Relaxed surfaces of LaAgPb2 (P4/mmm)

Miller indices refer to the conventional cell with roughly a = 4.8 Å, c = 4.6 Å. A slab's termination, or an adsorbate's site, needn't be the most stable one. Unless it was free, the lattice is the bulk crystal's, which may come from another functional.

A (111) slab (6 Ag, 6 La and 12 Pb atoms), relaxed in r2SCAN with the first 8 atoms held:
24
Lattice="6.7392 0 0 3.2284 5.9156 0 0 0 29.4813" pbc="T T F"
La 3.511 2.084 13.357
Pb 6.88 2.084 13.357
Pb 5.125 5.041 13.357
Ag 8.495 5.041 13.357
La 0.282 0.168 16.125
Pb 3.652 0.168 16.125
Pb 1.897 3.125 16.125
Ag 5.266 3.125 16.125
Pb 3.441 0.129 7.743
Pb 1.762 2.959 7.743
La 0.083 0.049 7.884
Ag 4.926 2.923 8.033
Ag 1.967 1.167 10.355
Pb 5.131 0.999 10.579
Pb 3.335 4.026 10.579
La 6.71 3.982 10.601
Pb 5.401 1.253 18.902
Pb 3.687 4.141 18.902
La 7.051 4.185 18.88
Ag 1.827 1.084 19.126
Ag 8.835 5.244 21.448
La 3.71 2.202 21.598
Pb 7.091 2.122 21.738
Pb 5.26 5.208 21.738

A (100) slab (3 Ag, 3 La and 6 Pb atoms), relaxed in r2SCAN with the first 4 atoms held:
12
Lattice="4.6644 0 0 0 4.8642 0 0 0 27.8005" pbc="T T F"
Pb 2.332 0 12.684
Ag 0 2.432 12.684
La 0 0 15.116
Pb 2.332 2.432 15.116
Pb 2.332 0 7.584
Ag 0 2.432 8
Pb 2.332 2.432 9.892
La 0 0 10.296
Pb 2.332 0 17.556
Ag 0 2.432 17.639
La 0 0 19.914
Pb 2.332 2.432 19.891

A (110) slab (5 Ag, 5 La and 10 Pb atoms), relaxed in r2SCAN with the first 10 atoms held:
20
Lattice="4.6644 0 0 0 6.879 0 0 0 32.8375" pbc="T T F"
La 0 0 12.979
Ag 0 3.44 12.979
Pb 2.332 1.72 14.699
Pb 2.332 5.159 14.699
Ag 0 0 16.419
La 0 3.44 16.419
Pb 2.332 1.72 18.139
Pb 2.332 5.159 18.139
La 0 0 19.858
Ag 0 3.44 19.858
Pb 2.332 5.713 8.342
La 0 3.375 9.535
Ag 0 6.829 9.598
Pb 2.332 1.332 10.863
Pb 2.332 4.793 11.424
Pb 2.332 4.793 21.414
Pb 2.332 1.332 21.975
Ag 0 6.829 23.24
La 0 3.375 23.302
Pb 2.332 5.713 24.495

A (221) slab (7 Ag, 7 La and 14 Pb atoms), relaxed in r2SCAN with the first 10 atoms held:
28
Lattice="6.879 0 0 3.4395 9.9427 0 0 0 26.935" pbc="T T F"
La 3.44 7.563 11.854
Ag 6.879 7.563 11.854
Pb 1.72 4.78 12.661
Pb 5.159 4.78 12.661
Ag 3.44 1.997 13.468
La 6.879 1.997 13.468
Pb 5.159 9.156 14.274
Pb 8.599 9.156 14.274
Ag 3.44 6.373 15.081
La 6.879 6.373 15.081
Pb 5.959 1.115 8.458
Ag 3.416 8.328 8.813
La 6.848 8.713 8.798
Pb 8.448 5.81 9.431
Pb 5.229 5.876 9.41
La 3.477 3.144 10.216
Ag 6.937 3.241 10.221
Pb 1.47 0.501 10.843
Pb 4.814 0.31 11.306
Pb 4.814 3.683 15.629
Pb 1.47 3.492 16.092
La 3.477 0.849 16.719
Ag 6.937 0.753 16.714
Pb 5.009 8.126 17.504
Pb 8.669 8.06 17.525
La 3.408 5.223 18.137
Ag 6.855 5.608 18.122
Pb 5.959 2.878 18.477
